Relaxed structures from a DFT study of interstitial S inside the layer in free-standing monolayer 1T-ZrS2

They can include metastable forms and reference structures, such as a clean host or a free molecule. Learned potentials proposed many of the starting structures, and made any amorphous part.

A slab (S73Zr36, charge +2), relaxed in r2SCAN+rVV10:
109
Lattice="22.0701 0 0 -11.035 19.1132 0 0 0 19" pbc="T T F"
S -1.076 2.748 7.416
S 20.484 1.007 8.458
S 0.175 4.058 8.46
S -0.017 10.6 8.498
S 3.7 10.6 8.506
S -1.864 13.801 8.519
S 1.851 13.798 8.484
S 5.544 13.794 8.506
S -0.009 17.014 8.52
S 3.686 17.014 8.498
S 5.544 1.056 8.627
S 9.196 1.086 8.599
S 12.851 1.119 8.566
S 16.57 1.097 8.609
S 7.365 4.247 8.631
S 11.03 4.269 8.648
S 18.264 4.321 8.61
S -1.861 7.4 8.609
S 1.766 7.362 8.579
S 5.511 7.402 8.594
S 9.191 7.429 8.638
S -3.739 10.61 8.565
S 7.365 10.614 8.588
S 11.036 10.625 8.638
S 14.691 10.612 8.647
S -5.539 13.792 8.598
S 9.219 13.825 8.594
S 12.878 13.797 8.631
S -7.339 16.97 8.627
S -3.685 16.994 8.579
S 7.382 17.087 8.579
S 1.907 1.023 8.697
S 3.678 4.17 8.662
S 14.692 4.275 8.659
S 12.861 7.44 8.67
S 16.518 7.437 8.658
S 11.101 17.029 8.662
Zr 14.637 0.012 9.93
Zr 20.108 3.258 9.903
Zr -1.888 9.617 9.929
Zr 1.874 9.587 9.902
Zr 0.001 12.749 9.912
Zr 3.677 12.743 9.946
Zr 1.833 15.924 9.913
Zr 5.509 15.882 9.903
Zr 3.672 6.345 10.009
Zr 5.522 9.546 10.016
Zr 7.368 12.743 10.016
Zr -3.68 12.754 10.003
Zr -5.482 15.897 10.044
Zr -1.822 15.918 9.961
Zr 9.215 15.946 10.01
Zr -3.634 19.098 10.045
Zr -0.011 19.109 10.005
Zr 5.585 3.189 10.074
Zr 9.21 3.19 10.086
Zr 12.844 3.212 10.094
Zr 16.475 3.209 10.113
Zr 7.351 6.378 10.075
Zr 11.014 6.387 10.106
Zr 14.675 6.393 10.12
Zr 18.332 6.427 10.113
Zr -0.053 6.55 10.147
Zr 9.186 9.562 10.054
Zr 12.85 9.567 10.105
Zr 16.514 9.57 10.092
Zr 11.026 12.743 10.075
Zr 14.717 12.728 10.084
Zr 12.905 15.867 10.074
Zr -7.242 19.047 10.061
Zr 7.175 19.069 10.146
Zr 1.985 3.053 10.239
Zr -10.847 19.052 10.238
S -0.072 2.165 11.42
S 18.442 2.152 11.43
S -1.84 5.253 11.431
S 1.764 5.284 11.419
S 3.635 8.499 11.409
S -1.807 11.682 11.399
S 1.834 11.671 11.364
S 5.489 11.697 11.415
S 0.03 14.848 11.374
S 3.684 14.875 11.365
S 7.331 14.901 11.409
S 1.855 18.023 11.401
S 9.18 18.13 11.419
S 7.381 2.099 11.513
S 11.033 2.089 11.499
S 14.688 2.078 11.49
S 5.488 5.316 11.496
S 9.172 5.309 11.525
S 12.852 5.308 11.548
S -3.652 8.54 11.489
S 7.323 8.51 11.487
S 11.003 8.514 11.53
S 14.704 8.515 11.548
S -0.012 8.568 11.46
S -5.489 11.699 11.498
S 9.166 11.701 11.487
S 12.862 11.701 11.524
S -7.323 14.857 11.512
S -3.627 14.85 11.451
S 11.014 14.888 11.495
S -5.449 18.011 11.51
S -1.8 18.014 11.452
S 5.449 18.025 11.461
S 3.774 2.056 11.584
S 16.538 5.318 11.555
S -9.089 18.002 11.583

A slab (S73Zr36), relaxed in r2SCAN+rVV10:
109
Lattice="22.0701 0 0 -11.035 19.1132 0 0 0 19" pbc="T T F"
S 9.194 7.432 7.632
S 7.326 4.206 7.706
S 11.062 4.206 7.705
S 5.466 7.427 7.706
S 12.922 7.427 7.704
S 7.334 10.663 7.707
S 11.053 10.663 7.706
S 9.194 1.016 7.752
S -3.659 10.606 7.809
S -0.021 10.606 7.81
S 3.638 10.64 7.752
S 14.75 10.64 7.75
S -5.519 13.827 7.811
S -1.84 13.803 7.778
S 1.838 13.826 7.812
S -3.7 16.977 7.812
S 0.019 16.977 7.811
S 5.437 1.006 7.877
S 12.951 1.005 7.876
S 3.604 4.204 7.896
S 14.785 4.204 7.894
S 1.751 7.391 7.876
S 16.638 7.391 7.874
S 5.508 13.898 7.878
S 9.194 13.887 7.897
S 12.88 13.899 7.876
S -1.84 7.371 8.008
S -7.411 17.019 8.011
S 3.729 17.019 8.011
S 1.679 0.943 8.335
S 16.709 0.943 8.334
S -0.183 4.168 8.334
S 18.571 4.167 8.333
S 7.333 17.183 8.335
S 11.055 17.184 8.335
S 20.229 1.06 9.005
Zr 9.194 3.193 9.138
Zr 7.358 6.372 9.078
Zr 11.03 6.372 9.077
Zr 5.523 9.551 9.138
Zr 9.194 9.552 9.078
Zr 12.865 9.552 9.137
Zr 7.376 0.002 9.24
Zr 11.01 0.002 9.24
Zr 5.52 3.197 9.243
Zr 12.868 3.198 9.241
Zr 3.69 6.368 9.242
Zr 14.698 6.368 9.239
Zr 1.851 9.573 9.239
Zr 16.537 9.573 9.237
Zr -3.674 12.745 9.226
Zr -0.008 12.744 9.227
Zr 3.668 12.72 9.241
Zr 7.364 12.73 9.243
Zr 11.024 12.73 9.242
Zr 14.72 12.721 9.239
Zr -1.841 15.92 9.227
Zr -1.841 9.572 9.29
Zr -5.505 15.919 9.292
Zr 1.823 15.918 9.292
Zr 3.762 0.007 9.494
Zr 14.624 0.007 9.493
Zr 1.847 3.19 9.536
Zr 16.541 3.19 9.535
Zr 0.048 6.44 9.492
Zr 18.34 6.441 9.491
Zr 5.479 15.847 9.494
Zr 12.908 15.848 9.493
Zr 9.194 15.915 9.538
Zr -1.842 3.443 10.17
Zr -10.814 18.982 10.171
Zr 7.13 18.981 10.167
S 9.195 5.334 10.535
S 7.378 8.48 10.536
S 11.011 8.48 10.535
S 7.411 2.141 10.636
S 10.978 2.141 10.635
S 5.587 5.349 10.625
S 12.802 5.349 10.623
S 3.72 8.533 10.636
S 14.669 8.533 10.634
S 5.504 11.621 10.637
S 9.194 11.597 10.625
S 12.885 11.621 10.635
S -5.511 11.683 10.678
S -1.841 11.719 10.694
S 1.829 11.683 10.68
S -3.645 14.844 10.694
S -0.037 14.844 10.695
S -1.841 18.041 10.68
S 3.868 2.155 10.849
S 14.519 2.155 10.847
S 1.96 5.459 10.848
S 16.427 5.46 10.846
S -3.711 8.622 10.787
S 0.029 8.622 10.789
S 7.286 14.682 10.85
S 11.103 14.682 10.849
S -7.263 14.773 10.789
S 3.58 14.773 10.791
S -5.392 18.013 10.79
S 1.71 18.013 10.79
S 20.226 1.061 11.082
S -1.841 5.651 11.192
S -8.901 17.879 11.194
S 5.219 17.88 11.194
S 0.492 2.408 11.366
S 17.895 2.412 11.366
S 9.197 17.478 11.368

A slab (S73Zr36, charge +1, net moment 1 μB), relaxed in r2SCAN+rVV10:
109
Lattice="22.0701 0 0 -11.035 19.1132 0 0 0 19" pbc="T T F"
S 20.26 2.307 7.305
S 20.235 0.704 8.489
S 0.168 4.335 8.59
S 18.226 4.336 8.591
S 1.841 1.015 8.731
S 16.554 1.017 8.731
S 5.55 1.082 8.731
S 12.844 1.083 8.73
S 3.721 4.256 8.733
S 14.673 4.258 8.733
S -1.839 7.461 8.681
S 1.876 7.46 8.719
S 16.516 7.461 8.721
S -3.694 10.628 8.734
S 0.016 10.628 8.733
S -1.839 13.8 8.742
S -7.351 16.969 8.746
S -3.673 16.995 8.745
S -0.004 16.996 8.743
S 3.676 16.971 8.743
S 9.196 1.08 8.758
S 7.37 4.265 8.78
S 11.023 4.266 8.78
S 5.539 7.449 8.778
S 9.197 7.448 8.797
S 12.855 7.45 8.779
S 3.7 10.626 8.773
S 7.365 10.629 8.807
S 11.03 10.63 8.808
S 14.694 10.627 8.776
S -5.527 13.792 8.759
S 1.85 13.792 8.755
S 5.528 13.786 8.777
S 9.198 13.806 8.802
S 12.867 13.785 8.781
S 7.333 17.002 8.797
S 11.065 16.997 8.799
Zr 20.228 3.183 9.716
Zr 3.763 0.006 10.125
Zr 14.632 0.007 10.123
Zr 1.864 3.189 10.145
Zr 16.529 3.192 10.146
Zr -3.674 6.386 10.123
Zr -0.004 6.386 10.123
Zr -1.839 9.566 10.138
Zr 7.381 0.003 10.195
Zr 11.013 0.003 10.194
Zr 5.532 3.211 10.213
Zr 9.197 3.201 10.229
Zr 12.862 3.212 10.212
Zr 3.681 6.379 10.18
Zr 7.36 6.38 10.233
Zr 11.033 6.381 10.233
Zr 14.712 6.38 10.182
Zr 1.843 9.549 10.184
Zr 16.551 9.549 10.187
Zr 5.522 9.557 10.237
Zr 9.197 9.555 10.247
Zr 12.872 9.557 10.238
Zr -7.339 12.718 10.231
Zr -3.674 12.738 10.187
Zr -0.002 12.738 10.185
Zr 3.663 12.719 10.226
Zr -5.498 15.916 10.177
Zr -1.838 15.917 10.173
Zr 1.822 15.917 10.174
Zr 5.488 15.862 10.188
Zr 9.198 15.932 10.21
Zr 12.907 15.86 10.193
Zr 7.364 12.736 10.257
Zr 11.03 12.735 10.259
Zr -10.845 19.05 10.326
Zr 7.169 19.053 10.327
S -0.112 2.185 11.415
S 18.504 2.187 11.419
S -1.839 5.185 11.391
S 3.669 2.117 11.597
S 7.355 2.116 11.645
S 11.039 2.116 11.645
S 14.724 2.117 11.597
S 1.815 5.298 11.584
S 16.578 5.3 11.587
S -3.665 8.473 11.59
S -0.011 8.473 11.589
S 3.663 8.486 11.642
S 14.731 8.486 11.645
S -5.501 11.674 11.645
S -1.837 11.663 11.615
S 1.826 11.675 11.641
S -7.337 14.874 11.649
S -3.671 14.865 11.625
S -0.004 14.865 11.623
S 3.662 14.875 11.645
S -1.838 18.043 11.633
S -5.514 18.054 11.617
S 1.839 18.054 11.614
S 9.197 18.131 11.573
S 5.503 5.313 11.651
S 9.197 5.312 11.672
S 12.889 5.313 11.651
S 7.353 8.497 11.681
S 11.04 8.497 11.682
S 5.508 11.685 11.675
S 9.196 11.689 11.695
S 12.886 11.684 11.679
S 7.351 14.89 11.66
S 11.043 14.89 11.663
S -9.11 18.044 11.681
S 5.433 18.045 11.679

A slab (S73Zr36, charge +1, net moment 1 μB), relaxed in r2SCAN+rVV10:
109
Lattice="22.0701 0 0 -11.035 19.1132 0 0 0 19" pbc="T T F"
S 16.556 7.435 7.644
S 14.716 10.62 7.644
S 16.5 1.092 7.739
S 10.999 4.226 7.746
S 18.412 4.244 7.704
S 14.664 4.252 7.683
S -1.791 7.437 7.709
S 9.157 7.414 7.749
S 12.841 7.414 7.666
S -3.641 10.64 7.671
S 0.043 10.641 7.744
S 11.012 10.574 7.686
S 9.194 13.743 7.742
S -5.491 13.843 7.705
S -1.798 13.829 7.741
S 12.879 13.824 7.705
S 12.878 1.045 7.781
S 9.177 1.055 7.796
S 0.027 4.221 7.821
S 7.315 4.225 7.813
S 1.859 7.427 7.793
S 5.5 7.421 7.802
S 3.697 10.638 7.796
S 7.343 10.629 7.787
S 1.88 13.827 7.791
S -7.368 17.027 7.818
S -3.674 17.01 7.787
S 0.028 16.996 7.789
S 20.298 0.991 7.942
S 5.473 1.054 7.862
S 3.648 4.216 7.865
S 5.553 13.85 7.856
S 3.737 16.997 7.853
S 11.005 17.084 7.942
S 1.719 0.994 8.03
S 7.456 17.047 7.974
Zr 16.501 3.279 9.129
Zr -3.672 6.411 9.094
Zr 14.699 6.398 9.093
Zr 12.89 9.532 9.093
Zr -5.5 9.568 9.066
Zr -1.824 9.57 9.135
Zr -7.32 12.729 9.093
Zr -3.66 12.749 9.133
Zr 11.09 12.652 9.132
Zr 11.004 0.005 9.221
Zr 18.255 0.158 9.16
Zr -1.853 3.24 9.209
Zr 9.18 3.183 9.229
Zr 12.846 3.201 9.19
Zr 0.007 6.385 9.221
Zr 7.346 6.359 9.233
Zr 11.02 6.363 9.16
Zr 5.506 9.528 9.229
Zr 9.195 9.524 9.195
Zr 1.844 9.565 9.214
Zr 0.011 12.749 9.207
Zr 3.687 12.754 9.241
Zr 9.263 15.731 9.161
Zr -9.156 15.89 9.208
Zr -5.503 15.928 9.215
Zr -1.83 15.928 9.208
Zr 1.854 15.93 9.237
Zr 3.655 0.004 9.33
Zr 14.645 0.014 9.279
Zr 1.83 3.164 9.333
Zr 5.51 3.182 9.302
Zr 3.663 6.36 9.269
Zr 7.334 12.676 9.283
Zr 5.548 15.946 9.349
Zr -3.696 19.106 9.263
Zr 10.943 19.06 9.616
S -3.691 8.512 10.543
S 14.733 8.506 10.529
S -5.509 11.663 10.542
S 14.709 2.188 10.623
S 18.295 2.268 10.633
S 9.215 5.319 10.647
S 12.89 5.342 10.584
S -1.887 5.361 10.62
S 16.54 5.37 10.552
S -0.022 8.521 10.63
S 11.072 8.491 10.586
S 9.249 11.646 10.627
S 12.921 11.64 10.553
S -1.847 11.678 10.598
S 11.11 14.714 10.633
S -7.335 14.801 10.617
S -3.667 14.836 10.624
S 7.371 2.118 10.702
S 11.04 2.136 10.652
S 1.815 5.349 10.711
S 5.52 5.323 10.706
S 3.674 8.512 10.679
S 7.37 8.492 10.658
S 1.841 11.688 10.66
S 5.522 11.668 10.698
S 7.429 14.844 10.713
S 0.007 14.866 10.656
S 3.685 14.871 10.715
S -5.495 18.012 10.706
S -1.826 18.04 10.672
S 1.83 18.063 10.693
S 5.535 18.126 10.711
S 3.68 2.124 10.767
S -0.059 2.234 10.805
S -9.129 17.947 10.804
S 9.856 17.273 11.356
S 8.848 19.02 11.356

A slab (S73Zr36, charge +1, net moment 1 μB), relaxed in r2SCAN+rVV10:
109
Lattice="22.0701 0 0 -11.035 19.1132 0 0 0 19" pbc="T T F"
S 20.23 1.262 7.101
S -1.838 13.8 8.84
S 5.511 1.081 8.893
S 9.197 1.078 8.878
S 12.882 1.081 8.894
S 7.348 4.255 8.915
S 11.045 4.255 8.915
S -1.838 7.41 8.902
S 1.848 7.417 8.906
S 5.514 7.429 8.924
S 9.196 7.44 8.921
S 12.879 7.429 8.924
S 16.544 7.417 8.906
S -3.686 10.604 8.866
S 0.009 10.604 8.866
S 3.69 10.612 8.896
S 7.363 10.632 8.931
S 11.03 10.632 8.931
S 14.703 10.612 8.896
S -5.531 13.799 8.864
S 1.854 13.799 8.864
S 5.537 13.805 8.912
S 12.856 13.804 8.912
S -7.372 16.997 8.898
S -3.682 16.999 8.854
S 0.006 16.999 8.855
S 3.696 16.997 8.899
S 1.787 1.049 9.002
S 16.606 1.05 9.003
S -0.045 4.202 9.01
S 3.651 4.235 8.951
S 14.743 4.235 8.951
S 18.437 4.202 9.01
S 9.196 13.839 8.963
S 7.365 17.048 9.013
S 11.028 17.048 9.013
S 20.233 1.02 9.06
Zr 3.732 0.006 10.332
Zr 7.372 -0.001 10.312
Zr 11.021 -0.001 10.313
Zr 14.662 0.006 10.332
Zr 9.196 3.191 10.342
Zr 0.031 6.407 10.339
Zr 18.362 6.407 10.338
Zr -5.522 9.568 10.33
Zr -1.839 9.566 10.305
Zr 1.845 9.568 10.33
Zr -7.347 12.733 10.33
Zr -3.673 12.743 10.283
Zr -0.004 12.743 10.284
Zr 3.67 12.733 10.331
Zr -9.172 15.887 10.346
Zr -5.504 15.922 10.299
Zr -1.839 15.923 10.276
Zr 1.826 15.922 10.299
Zr 5.494 15.887 10.347
Zr 1.851 3.191 10.431
Zr 5.527 3.195 10.369
Zr 12.866 3.195 10.368
Zr 16.541 3.19 10.432
Zr 3.691 6.373 10.378
Zr 7.362 6.376 10.359
Zr 11.031 6.376 10.359
Zr 14.702 6.373 10.378
Zr 5.522 9.557 10.359
Zr 9.197 9.557 10.366
Zr 12.871 9.557 10.358
Zr 7.361 12.738 10.389
Zr 11.032 12.738 10.39
Zr 9.196 15.927 10.431
Zr -1.839 3.325 10.588
Zr -10.89 19.05 10.588
Zr 7.214 19.051 10.589
S -1.838 11.689 11.732
S -3.666 14.861 11.728
S -0.011 14.862 11.728
S -1.839 18.035 11.742
S 3.705 2.107 11.817
S 7.367 2.108 11.776
S 11.026 2.108 11.776
S 14.688 2.108 11.818
S 1.836 5.334 11.823
S 5.523 5.31 11.808
S 9.197 5.304 11.793
S 12.869 5.31 11.808
S 16.557 5.335 11.823
S -3.672 8.515 11.77
S -0.005 8.515 11.77
S 3.668 8.508 11.791
S 7.355 8.496 11.801
S 11.039 8.496 11.801
S 14.724 8.508 11.79
S -5.499 11.688 11.757
S 1.822 11.688 11.757
S 5.499 11.684 11.794
S 9.196 11.679 11.82
S 12.894 11.684 11.794
S -7.325 14.858 11.77
S 3.649 14.859 11.771
S 7.334 14.866 11.829
S 11.059 14.866 11.829
S -5.489 18.037 11.759
S 1.812 18.037 11.76
S -0.004 2.121 11.897
S 18.396 2.122 11.899
S -1.839 5.407 11.877
S -9.081 18 11.876
S 5.405 18.001 11.877
S 9.197 18.089 11.875

A slab (S73Zr36, charge +2), relaxed in HSE06:
109
Lattice="22.0655 0 0 -11.0328 19.1093 0 0 0 19" pbc="T T F"
S -1.068 2.741 7.402
S 20.505 1.015 8.451
S 0.18 4.03 8.452
S -0.016 10.602 8.523
S 3.702 10.6 8.532
S -1.866 13.799 8.55
S 1.85 13.794 8.51
S 5.542 13.787 8.53
S -0.013 17.01 8.548
S 3.681 17.007 8.52
S 9.192 1.086 8.63
S 12.842 1.118 8.587
S 16.559 1.089 8.622
S 18.256 4.323 8.608
S -1.857 7.409 8.625
S 1.767 7.369 8.601
S 5.512 7.401 8.62
S -3.741 10.614 8.591
S 7.364 10.611 8.615
S -5.538 13.79 8.633
S 9.218 13.82 8.619
S -3.685 16.99 8.614
S 7.374 17.08 8.598
S 1.923 1.014 8.717
S 5.547 1.053 8.66
S 3.683 4.166 8.685
S 7.366 4.245 8.661
S 11.024 4.269 8.674
S 14.686 4.274 8.674
S 9.189 7.427 8.666
S 12.857 7.441 8.694
S 16.514 7.439 8.676
S 11.034 10.623 8.667
S 14.688 10.612 8.677
S 12.879 13.793 8.662
S -7.332 16.964 8.66
S 11.106 17.023 8.684
Zr 14.624 0.012 9.941
Zr 20.11 3.252 9.867
Zr -1.892 9.623 9.945
Zr 1.878 9.591 9.92
Zr 0.001 12.748 9.932
Zr 1.831 15.919 9.93
Zr 5.504 15.873 9.917
Zr 3.669 6.342 10.024
Zr 5.522 9.544 10.037
Zr 3.677 12.74 9.967
Zr 7.367 12.74 10.035
Zr -3.681 12.753 10.029
Zr -1.822 15.914 9.986
Zr 9.213 15.945 10.022
Zr -0.014 19.105 10.026
Zr 5.588 3.189 10.096
Zr 9.21 3.19 10.112
Zr 12.842 3.213 10.107
Zr 16.474 3.206 10.114
Zr 7.35 6.377 10.097
Zr 11.013 6.386 10.125
Zr 14.675 6.39 10.13
Zr 18.332 6.424 10.116
Zr 9.185 9.56 10.075
Zr 12.848 9.564 10.127
Zr 16.51 9.566 10.11
Zr 11.024 12.74 10.097
Zr 14.714 12.723 10.114
Zr -5.479 15.892 10.072
Zr 12.904 15.861 10.096
Zr -7.232 19.039 10.09
Zr -3.631 19.094 10.071
Zr 1.99 3.041 10.247
Zr -0.054 6.57 10.16
Zr -10.833 19.05 10.246
Zr 7.155 19.056 10.157
S -0.074 2.166 11.412
S 18.449 2.152 11.407
S -1.833 5.239 11.408
S 1.754 5.278 11.409
S 3.633 8.496 11.419
S -1.805 11.678 11.414
S 1.835 11.669 11.377
S 5.489 11.694 11.428
S 0.032 14.845 11.388
S 3.684 14.872 11.376
S 7.33 14.9 11.416
S 1.856 18.019 11.411
S 9.177 18.137 11.407
S 7.38 2.1 11.531
S 11.035 2.09 11.512
S 14.69 2.079 11.49
S 5.483 5.317 11.507
S 9.172 5.311 11.54
S -3.65 8.532 11.493
S 7.322 8.509 11.502
S 11.001 8.511 11.544
S -0.012 8.573 11.472
S -5.487 11.692 11.515
S 9.163 11.699 11.501
S 12.857 11.696 11.541
S -3.625 14.846 11.472
S -7.323 14.853 11.532
S 11.008 14.888 11.507
S -5.445 18.007 11.533
S -1.797 18.011 11.471
S 5.44 18.018 11.469
S 3.773 2.055 11.598
S 12.854 5.307 11.556
S 16.541 5.312 11.551
S 14.702 8.508 11.557
S -9.087 17.999 11.597

A slab (S73Zr36, charge +1, net moment 1 μB), relaxed in HSE06:
109
Lattice="22.0655 0 0 -11.0328 19.1093 0 0 0 19" pbc="T T F"
S 20.227 2.325 7.291
S 20.226 0.729 8.467
S 0.17 4.33 8.603
S 18.213 4.333 8.608
S -1.84 7.462 8.706
S 1.878 7.46 8.745
S 1.854 1.01 8.754
S 16.539 1.013 8.76
S 5.554 1.081 8.761
S 9.194 1.08 8.791
S 12.836 1.083 8.762
S 3.723 4.255 8.758
S 7.369 4.265 8.81
S 11.02 4.266 8.812
S 14.666 4.257 8.763
S 5.538 7.448 8.808
S 9.195 7.447 8.828
S 12.851 7.449 8.812
S 16.509 7.46 8.75
S -3.694 10.625 8.769
S 0.015 10.625 8.767
S 3.698 10.623 8.805
S 7.363 10.627 8.837
S 11.027 10.627 8.838
S 14.691 10.623 8.809
S -5.524 13.786 8.792
S -1.839 13.795 8.778
S 1.848 13.787 8.789
S 5.524 13.781 8.805
S 9.195 13.805 8.827
S 12.866 13.78 8.807
S -7.344 16.965 8.775
S -3.671 16.99 8.778
S -0.006 16.991 8.777
S 3.669 16.967 8.773
S 7.325 17.005 8.82
S 11.066 17 8.818
Zr 20.224 3.184 9.71
Zr 3.772 0.006 10.149
Zr 14.619 0.008 10.148
Zr -3.675 6.383 10.138
Zr -0.003 6.382 10.134
Zr 7.382 0.002 10.221
Zr 11.008 0.002 10.22
Zr 1.864 3.189 10.158
Zr 5.531 3.212 10.235
Zr 12.857 3.213 10.237
Zr 16.523 3.191 10.165
Zr 3.679 6.377 10.2
Zr 14.708 6.378 10.207
Zr 1.841 9.545 10.209
Zr 16.547 9.545 10.214
Zr -1.839 9.562 10.164
Zr -3.673 12.733 10.216
Zr -0.003 12.733 10.214
Zr -5.496 15.911 10.202
Zr -1.838 15.911 10.201
Zr 1.82 15.912 10.199
Zr 5.483 15.855 10.205
Zr 9.195 15.936 10.223
Zr 12.906 15.855 10.207
Zr 9.194 3.201 10.254
Zr 7.358 6.38 10.256
Zr 11.03 6.381 10.258
Zr 5.52 9.555 10.26
Zr 9.194 9.554 10.27
Zr 12.868 9.555 10.264
Zr -7.337 12.714 10.255
Zr 3.661 12.714 10.251
Zr 7.363 12.735 10.277
Zr 11.026 12.735 10.278
Zr -10.825 19.043 10.337
Zr 7.149 19.044 10.346
S -0.119 2.183 11.408
S 18.507 2.185 11.414
S -1.838 5.174 11.388
S 3.667 2.118 11.609
S 14.719 2.117 11.612
S 1.812 5.293 11.593
S 16.576 5.296 11.6
S -3.664 8.465 11.606
S -0.011 8.463 11.602
S -1.837 11.657 11.635
S -3.671 14.861 11.645
S -0.004 14.86 11.643
S -5.512 18.049 11.635
S 1.836 18.049 11.634
S 9.197 18.14 11.566
S 7.353 2.117 11.662
S 11.035 2.116 11.663
S 5.501 5.312 11.666
S 9.193 5.312 11.69
S 12.886 5.312 11.669
S 3.662 8.481 11.659
S 7.351 8.496 11.698
S 11.035 8.496 11.7
S 14.726 8.483 11.664
S -5.502 11.67 11.665
S 1.827 11.67 11.661
S 5.509 11.684 11.691
S 9.194 11.69 11.709
S 12.879 11.684 11.694
S -7.34 14.872 11.663
S 3.664 14.872 11.66
S 7.351 14.893 11.668
S 11.037 14.893 11.669
S -9.106 18.04 11.693
S -1.838 18.039 11.653
S 5.428 18.039 11.696

A slab (S73Zr36, charge +1, net moment 1 μB), relaxed in HSE06:
109
Lattice="22.0655 0 0 -11.0328 19.1093 0 0 0 19" pbc="T T F"
S 16.55 7.428 7.65
S 14.712 10.614 7.647
S 16.495 1.089 7.749
S 10.995 4.22 7.749
S 14.662 4.247 7.691
S 18.404 4.238 7.709
S -1.799 7.43 7.705
S 9.156 7.405 7.746
S 12.839 7.408 7.67
S -3.646 10.633 7.671
S 0.038 10.634 7.736
S 11.012 10.568 7.684
S 9.192 13.736 7.739
S -5.494 13.834 7.704
S -1.803 13.823 7.737
S 12.876 13.816 7.703
S 12.87 1.041 7.785
S 9.172 1.05 7.8
S 0.027 4.213 7.818
S 7.314 4.219 7.814
S 1.857 7.42 7.783
S 5.499 7.414 7.796
S 3.695 10.631 7.785
S 7.339 10.621 7.779
S 1.876 13.822 7.782
S 5.551 13.843 7.845
S -7.368 17.025 7.817
S -3.675 17.004 7.786
S 0.023 16.991 7.789
S 3.732 16.993 7.848
S 5.469 1.048 7.865
S 20.284 0.987 7.937
S 3.647 4.209 7.863
S 11.001 17.072 7.933
S 1.732 0.998 8.016
S 7.453 17.043 7.969
Zr 16.497 3.27 9.134
Zr -3.677 6.405 9.094
Zr 14.694 6.391 9.094
Zr 12.884 9.525 9.088
Zr -5.503 9.56 9.065
Zr -1.827 9.566 9.122
Zr 11.085 12.648 9.124
Zr -7.322 12.72 9.091
Zr -3.66 12.741 9.124
Zr 11.004 0.002 9.22
Zr 18.25 0.148 9.166
Zr -1.857 3.239 9.201
Zr 9.177 3.18 9.227
Zr 12.842 3.198 9.184
Zr 0.003 6.383 9.2
Zr 7.346 6.355 9.224
Zr 11.018 6.359 9.154
Zr 5.505 9.523 9.213
Zr 9.192 9.52 9.178
Zr 1.842 9.56 9.197
Zr 0.009 12.743 9.191
Zr 3.684 12.746 9.221
Zr 9.256 15.724 9.155
Zr -9.158 15.88 9.196
Zr -5.504 15.916 9.201
Zr -1.832 15.921 9.2
Zr 1.849 15.924 9.224
Zr 14.642 0.012 9.272
Zr 1.83 3.175 9.333
Zr 5.509 3.179 9.294
Zr 3.664 6.358 9.253
Zr 7.333 12.669 9.268
Zr 5.54 15.935 9.328
Zr -7.364 19.103 9.336
Zr -3.691 19.1 9.255
Zr 10.987 19.083 9.549
S 16.535 5.366 10.545
S -3.689 8.508 10.531
S 14.727 8.502 10.519
S 12.914 11.635 10.539
S -5.509 11.658 10.53
S 11.036 2.132 10.642
S 14.702 2.181 10.615
S 18.297 2.26 10.623
S 9.209 5.316 10.634
S 12.883 5.336 10.574
S -1.882 5.355 10.603
S -0.022 8.514 10.606
S 7.366 8.489 10.637
S 11.064 8.487 10.57
S 9.244 11.638 10.607
S -1.846 11.672 10.579
S 1.839 11.682 10.635
S 11.105 14.711 10.615
S -7.336 14.797 10.601
S -3.669 14.83 10.608
S 0.005 14.856 10.637
S 7.366 2.113 10.69
S 1.811 5.348 10.693
S 5.515 5.32 10.688
S 3.67 8.506 10.656
S 5.517 11.662 10.673
S 7.424 14.836 10.69
S 3.683 14.862 10.692
S -5.496 18 10.695
S -1.831 18.03 10.66
S 1.827 18.052 10.678
S 5.527 18.112 10.694
S 3.677 2.121 10.753
S -0.058 2.219 10.782
S -9.144 17.942 10.781
S 9.844 17.268 11.348
S 8.846 18.999 11.353
